Relaxed structures from a DFT study of As on Te's site at the coherent twin boundary on (111) in CdTe (F-43m)

They can include metastable forms and reference structures, such as a clean host or a free molecule. Learned potentials proposed many of the starting structures, and made any amorphous part.

A guest at one site (AsCd120Te119, charge -1), relaxed in r2SCAN:
240
Lattice="13.9106 -8.0313 0 0 16.0625 0 0 0 37.8799" pbc="T T T"
Cd 6.945 -4.009 -0.001
Cd 11.586 -4.043 0.017
Cd 4.617 0.02 0.017
Cd 9.274 0.001 0.001
Cd 2.325 3.988 0.017
Cd 6.967 4.022 -0.001
Cd 11.62 4.024 0.017
Cd 0.001 8.019 -0.001
Cd 4.638 8.031 0.001
Cd 9.295 8.051 0.017
Cd 2.292 12.055 0.016
Cd 0.001 0 0.254
Te 6.959 -4.017 2.836
Te 11.627 -4.036 2.846
As 0 -0.001 2.834
Te 4.602 -0.019 2.847
Te 9.274 0 2.838
Te 2.284 3.995 2.846
Te 6.952 4.014 2.836
Te 11.593 4.055 2.846
Te 0 8.035 2.836
Te 4.637 8.032 2.838
Te 9.309 8.012 2.847
Te 2.318 12.087 2.846
Cd 9.293 -5.365 3.744
Cd 2.11 -1.218 3.684
Cd 0 2.436 3.684
Cd 4.619 2.667 3.744
Cd 11.801 6.813 3.684
Cd 0 10.73 3.744
Cd 11.596 -1.361 3.759
Cd 6.935 -1.329 3.759
Cd 9.291 2.69 3.76
Cd 2.316 6.67 3.759
Cd 6.976 6.702 3.759
Cd 4.62 10.722 3.76
Te 9.285 -5.36 6.602
Te 2.317 -1.338 6.57
Te 6.956 -1.341 6.609
Te 11.594 -1.337 6.609
Te 0 2.675 6.57
Te 4.626 2.671 6.602
Te 9.272 2.678 6.61
Te 2.317 6.694 6.609
Te 6.955 6.69 6.61
Te 11.594 6.694 6.57
Te 0 10.722 6.602
Te 4.639 10.71 6.61
Cd 11.618 -6.708 7.535
Cd 4.617 -2.665 7.533
Cd 9.276 -2.685 7.541
Cd 2.293 1.324 7.535
Cd 6.947 1.341 7.54
Cd 11.599 1.345 7.54
Cd 0 5.331 7.533
Cd 4.635 5.346 7.541
Cd 9.294 5.366 7.534
Cd 2.312 9.376 7.54
Cd 6.964 9.372 7.54
Cd 0 13.415 7.535
Te 11.593 -6.693 10.397
Te 4.635 -2.676 10.396
Te 9.273 -2.678 10.4
Te 2.318 1.338 10.397
Te 6.955 1.339 10.4
Te 11.593 1.338 10.4
Te 0 5.351 10.395
Te 4.638 5.354 10.4
Te 9.276 5.356 10.396
Te 2.318 9.369 10.399
Te 6.956 9.371 10.4
Te 0 13.386 10.398
Cd 9.276 -5.356 11.338
Cd 2.316 -1.337 11.337
Cd 6.953 -1.339 11.336
Cd 11.594 -1.341 11.336
Cd 0 2.674 11.338
Cd 4.634 2.675 11.338
Cd 9.275 2.68 11.336
Cd 2.317 6.691 11.336
Cd 6.958 6.692 11.336
Cd 11.595 6.694 11.338
Cd 0 10.711 11.338
Cd 4.636 10.711 11.336
Te 9.274 -5.354 14.188
Te 2.319 -1.338 14.188
Te 6.955 -1.338 14.186
Te 11.593 -1.339 14.186
Te 0 2.677 14.188
Te 4.637 2.677 14.188
Te 9.274 2.677 14.186
Te 2.319 6.692 14.186
Te 6.956 6.693 14.186
Te 11.592 6.693 14.188
Te 0 10.708 14.188
Te 4.637 10.709 14.186
Cd 6.955 -4.015 15.13
Cd 11.593 -4.016 15.131
Cd 0 0 15.131
Cd 4.637 0 15.131
Cd 9.274 0 15.129
Cd 2.318 4.015 15.131
Cd 6.956 4.016 15.13
Cd 11.592 4.016 15.131
Cd 0 8.031 15.13
Cd 4.637 8.031 15.129
Cd 9.274 8.031 15.131
Cd 2.319 12.047 15.131
Te 6.955 -4.015 17.977
Te 11.592 -4.015 17.978
Te 0 0 17.978
Te 4.637 0 17.978
Te 9.274 0 17.976
Te 2.319 4.016 17.977
Te 6.956 4.016 17.977
Te 11.592 4.015 17.978
Te 0 8.031 17.977
Te 4.637 8.031 17.976
Te 9.274 8.031 17.978
Te 2.319 12.047 17.978
Cd 11.592 -6.693 18.925
Cd 4.637 -2.677 18.925
Cd 9.274 -2.677 18.924
Cd 2.319 1.339 18.925
Cd 6.956 1.339 18.924
Cd 11.592 1.338 18.924
Cd 0 5.354 18.925
Cd 4.637 5.354 18.924
Cd 9.274 5.354 18.925
Cd 2.319 9.37 18.924
Cd 6.955 9.37 18.924
Cd 0 13.385 18.925
Te 11.592 -6.693 21.768
Te 4.637 -2.677 21.768
Te 9.274 -2.677 21.767
Te 2.319 1.339 21.767
Te 6.956 1.339 21.767
Te 11.592 1.339 21.767
Te 0 5.354 21.768
Te 4.637 5.354 21.767
Te 9.274 5.354 21.768
Te 2.319 9.37 21.767
Te 6.955 9.37 21.767
Te 0 13.385 21.768
Cd 9.274 -5.354 22.719
Cd 2.319 -1.338 22.719
Cd 6.956 -1.338 22.719
Cd 11.592 -1.338 22.719
Cd 0 2.677 22.719
Cd 4.637 2.677 22.719
Cd 9.274 2.677 22.719
Cd 2.319 6.693 22.719
Cd 6.955 6.693 22.719
Cd 11.592 6.693 22.719
Cd 0 10.708 22.719
Cd 4.637 10.708 22.719
Te 9.274 -5.354 25.557
Te 2.319 -1.338 25.557
Te 6.956 -1.339 25.557
Te 11.592 -1.338 25.558
Te 0 2.677 25.557
Te 4.637 2.677 25.557
Te 9.274 2.677 25.558
Te 2.319 6.693 25.558
Te 6.955 6.693 25.558
Te 11.592 6.693 25.557
Te 0 10.708 25.557
Te 4.637 10.708 25.558
Cd 6.956 -4.016 26.518
Cd 11.592 -4.015 26.517
Cd 0 0 26.517
Cd 4.637 0 26.517
Cd 9.274 0 26.518
Cd 2.319 4.016 26.517
Cd 6.955 4.016 26.518
Cd 11.592 4.016 26.517
Cd 0 8.032 26.518
Cd 4.637 8.031 26.518
Cd 9.274 8.031 26.517
Cd 2.319 12.047 26.517
Te 6.957 -4.016 29.358
Te 11.593 -4.015 29.357
Te 0 0 29.356
Te 4.637 0.001 29.357
Te 9.274 0.001 29.358
Te 2.319 4.016 29.357
Te 6.955 4.016 29.358
Te 11.593 4.016 29.357
Te 0 8.033 29.358
Te 4.637 8.032 29.358
Te 9.274 8.032 29.357
Te 2.319 12.048 29.357
Cd 9.275 -5.354 30.32
Cd 2.319 -1.338 30.318
Cd 6.955 -1.338 30.317
Cd 11.593 -1.339 30.317
Cd 0.001 2.677 30.318
Cd 4.636 2.677 30.32
Cd 9.275 2.678 30.317
Cd 2.319 6.693 30.317
Cd 6.957 6.693 30.318
Cd 11.593 6.694 30.318
Cd 0.001 10.71 30.32
Cd 4.637 10.71 30.317
Te 9.279 -5.357 33.15
Te 2.317 -1.337 33.147
Te 6.954 -1.339 33.148
Te 11.594 -1.339 33.148
Te 0.001 2.675 33.147
Te 4.632 2.675 33.15
Te 9.274 2.679 33.148
Te 2.318 6.692 33.148
Te 6.957 6.692 33.148
Te 11.595 6.694 33.147
Te 0.001 10.715 33.15
Te 4.637 10.71 33.148
Cd 11.598 -6.695 34.128
Cd 4.632 -2.674 34.113
Cd 9.274 -2.679 34.106
Cd 2.314 1.336 34.128
Cd 6.954 1.34 34.106
Cd 11.594 1.34 34.106
Cd 0.001 5.349 34.113
Cd 4.638 5.353 34.106
Cd 9.279 5.357 34.113
Cd 2.317 9.371 34.106
Cd 6.957 9.371 34.106
Cd 0.001 13.392 34.127
Te 11.627 -6.712 36.947
Te 4.625 -2.67 36.94
Te 9.276 -2.68 36.936
Te 2.285 1.319 36.947
Te 6.952 1.339 36.936
Te 11.594 1.342 36.936
Te 0 5.341 36.94
Te 4.636 5.351 36.936
Te 9.286 5.361 36.94
Te 2.317 9.373 36.936
Te 6.959 9.37 36.936
Te 0 13.425 36.947

A guest at one site (AsCd120Te119, charge -1), relaxed in r2SCAN:
240
Lattice="13.9106 -8.0313 0 0 16.0625 0 0 0 37.8799" pbc="T T T"
Te 6.955 -4.015 2.832
Te 11.592 -4.015 2.831
Te 0 0 2.831
Te 4.637 0 2.831
Te 9.274 0 2.832
Te 2.318 4.016 2.831
Te 6.956 4.016 2.832
Te 11.592 4.016 2.831
Te 0 8.031 2.832
Te 4.637 8.032 2.832
Te 9.273 8.032 2.831
Te 2.319 12.047 2.831
Cd 9.274 -5.354 3.787
Cd 2.318 -1.338 3.787
Cd 6.955 -1.338 3.788
Cd 11.592 -1.338 3.788
Cd 0 2.677 3.787
Cd 4.637 2.677 3.787
Cd 9.274 2.678 3.788
Cd 2.318 6.693 3.788
Cd 6.955 6.693 3.788
Cd 11.592 6.693 3.787
Cd 0 10.709 3.787
Cd 4.637 10.709 3.788
Te 9.274 -5.354 6.621
Te 2.318 -1.338 6.62
Te 6.955 -1.338 6.623
Te 11.593 -1.339 6.623
Te 0 2.677 6.62
Te 4.637 2.677 6.621
Te 9.274 2.678 6.623
Te 2.318 6.693 6.623
Te 6.956 6.693 6.623
Te 11.593 6.693 6.621
Te 0 10.709 6.621
Te 4.637 10.709 6.623
Cd 11.593 -6.693 7.587
Cd 4.636 -2.676 7.587
Cd 9.274 -2.677 7.586
Cd 2.319 1.339 7.587
Cd 6.955 1.339 7.586
Cd 11.593 1.339 7.586
Cd 0 5.353 7.587
Cd 4.637 5.354 7.586
Cd 9.275 5.355 7.588
Cd 2.318 9.37 7.586
Cd 6.956 9.371 7.586
Cd 0 13.386 7.587
Te 11.595 -6.694 10.42
Te 4.632 -2.674 10.423
Te 9.274 -2.679 10.422
Te 2.317 1.337 10.42
Te 6.954 1.34 10.422
Te 11.594 1.339 10.422
Te 0 5.348 10.423
Te 4.637 5.352 10.422
Te 9.279 5.357 10.423
Te 2.317 9.371 10.422
Te 6.957 9.371 10.422
Te 0.001 13.388 10.42
Cd 9.279 -5.357 11.387
Cd 2.314 -1.336 11.402
Cd 6.954 -1.34 11.38
Cd 11.594 -1.339 11.38
Cd 0 2.672 11.402
Cd 4.632 2.674 11.387
Cd 9.274 2.679 11.38
Cd 2.317 6.692 11.38
Cd 6.957 6.692 11.38
Cd 11.598 6.696 11.402
Cd 0 10.714 11.387
Cd 4.637 10.71 11.38
Te 9.286 -5.361 14.214
Te 2.285 -1.319 14.221
Te 6.952 -1.339 14.21
Te 11.594 -1.342 14.21
Te 0.001 2.637 14.22
Te 4.626 2.67 14.214
Te 9.276 2.68 14.21
Te 2.317 6.69 14.209
Te 6.959 6.693 14.21
Te 11.626 6.712 14.22
Te 0.001 10.722 14.214
Te 4.636 10.711 14.21
Cd 6.967 -4.022 15.152
Cd 11.62 -4.024 15.17
Cd 4.617 -0.02 15.17
Cd 9.274 0 15.155
Cd 2.292 4.008 15.17
Cd 6.945 4.009 15.152
Cd 11.587 4.043 15.171
Cd 0 8.044 15.152
Cd 4.637 8.031 15.155
Cd 9.294 8.012 15.171
Cd 2.326 12.074 15.17
Cd 0 0 15.407
Te 11.592 -4.055 18
Te 6.952 -4.014 17.989
As 0 0 17.987
Te 4.603 0.019 18
Te 9.274 -0.001 17.992
Te 2.318 3.976 18
Te 6.958 4.017 17.989
Te 11.627 4.036 18
Te 0.001 8.027 17.989
Te 4.637 8.031 17.992
Te 9.309 8.051 18.001
Te 2.284 12.068 18
Cd 11.801 -6.813 18.837
Cd 2.111 1.218 18.837
Cd -0.001 13.626 18.838
Cd 4.618 -2.667 18.898
Cd 9.291 -2.691 18.914
Cd 6.936 1.329 18.914
Cd 11.595 1.36 18.913
Cd 0 5.332 18.898
Cd 4.62 5.341 18.914
Cd 9.292 5.365 18.898
Cd 2.316 9.392 18.913
Cd 6.976 9.361 18.913
Te 11.593 -6.694 21.724
Te 2.317 1.337 21.723
Te 0 13.387 21.724
Te 4.626 -2.671 21.756
Te 9.271 -2.678 21.764
Te 6.956 1.341 21.764
Te 11.594 1.337 21.764
Te 0 5.341 21.756
Te 4.64 5.353 21.764
Te 9.285 5.36 21.756
Te 2.316 9.368 21.764
Te 6.955 9.372 21.764
Cd 9.293 -5.366 22.683
Cd 2.293 -1.324 22.684
Cd 6.947 -1.341 22.69
Cd 11.599 -1.345 22.69
Cd 0 2.647 22.684
Cd 4.617 2.665 22.683
Cd 9.276 2.685 22.691
Cd 2.312 6.686 22.69
Cd 6.964 6.69 22.69
Cd 11.618 6.707 22.685
Cd 0 10.731 22.683
Cd 4.634 10.716 22.691
Te 9.274 -5.355 25.54
Te 2.317 -1.338 25.541
Te 6.954 -1.338 25.544
Te 11.592 -1.34 25.544
Te 0 2.675 25.542
Te 4.636 2.676 25.54
Te 9.275 2.678 25.544
Te 2.318 6.691 25.544
Te 6.957 6.693 25.544
Te 11.593 6.693 25.542
Te 0 10.709 25.54
Te 4.636 10.709 25.544
Cd 6.957 -4.017 26.484
Cd 11.594 -4.02 26.485
Cd 0 0 26.487
Cd 4.633 0 26.486
Cd 9.274 0 26.484
Cd 2.317 4.012 26.485
Cd 6.953 4.014 26.484
Cd 11.594 4.019 26.485
Cd 0 8.033 26.484
Cd 4.637 8.031 26.484
Cd 9.277 8.031 26.486
Cd 2.316 12.05 26.485
Te 6.956 -4.016 29.341
Te 11.592 -4.016 29.342
Te 0 0 29.344
Te 4.637 0 29.342
Te 9.274 0 29.34
Te 2.318 4.016 29.342
Te 6.955 4.015 29.341
Te 11.592 4.016 29.342
Te 0 8.032 29.341
Te 4.637 8.031 29.34
Te 9.274 8.031 29.342
Te 2.318 12.047 29.342
Cd 9.274 -5.354 30.285
Cd 2.318 -1.339 30.286
Cd 6.955 -1.339 30.284
Cd 11.592 -1.338 30.284
Cd 0 2.677 30.285
Cd 4.636 2.677 30.285
Cd 9.273 2.677 30.284
Cd 2.318 6.693 30.284
Cd 6.955 6.693 30.284
Cd 11.592 6.693 30.286
Cd 0 10.709 30.285
Cd 4.637 10.709 30.284
Te 9.274 -5.354 33.131
Te 2.318 -1.338 33.132
Te 6.955 -1.338 33.131
Te 11.592 -1.338 33.131
Te 0 2.677 33.132
Te 4.637 2.677 33.131
Te 9.273 2.677 33.131
Te 2.318 6.693 33.131
Te 6.955 6.693 33.131
Te 11.592 6.693 33.132
Te 0 10.708 33.131
Te 4.637 10.708 33.131
Cd 11.592 -6.693 34.079
Cd 4.637 -2.677 34.078
Cd 9.274 -2.677 34.078
Cd 2.318 1.339 34.079
Cd 6.955 1.339 34.078
Cd 11.592 1.339 34.078
Cd 0 5.355 34.078
Cd 4.637 5.355 34.078
Cd 9.273 5.354 34.078
Cd 2.319 9.37 34.078
Cd 6.955 9.37 34.078
Cd 0 13.386 34.079
Te 11.592 -6.692 36.921
Te 4.637 -2.677 36.921
Te 9.273 -2.677 36.921
Te 2.318 1.339 36.921
Te 6.955 1.339 36.921
Te 11.592 1.339 36.921
Te 0 5.355 36.921
Te 4.637 5.355 36.921
Te 9.273 5.354 36.921
Te 2.318 9.37 36.921
Te 6.955 9.37 36.921
Te 0 13.385 36.921
Cd 6.955 -4.015 37.873
Cd 11.592 -4.015 37.873
Cd 0 0 37.872
Cd 4.637 0 37.873
Cd 9.274 0 37.873
Cd 2.318 4.016 37.873
Cd 6.955 4.016 37.873
Cd 11.592 4.016 37.873
Cd 0 8.032 37.873
Cd 4.637 8.032 37.873
Cd 9.273 8.031 37.873
Cd 2.319 12.047 37.873
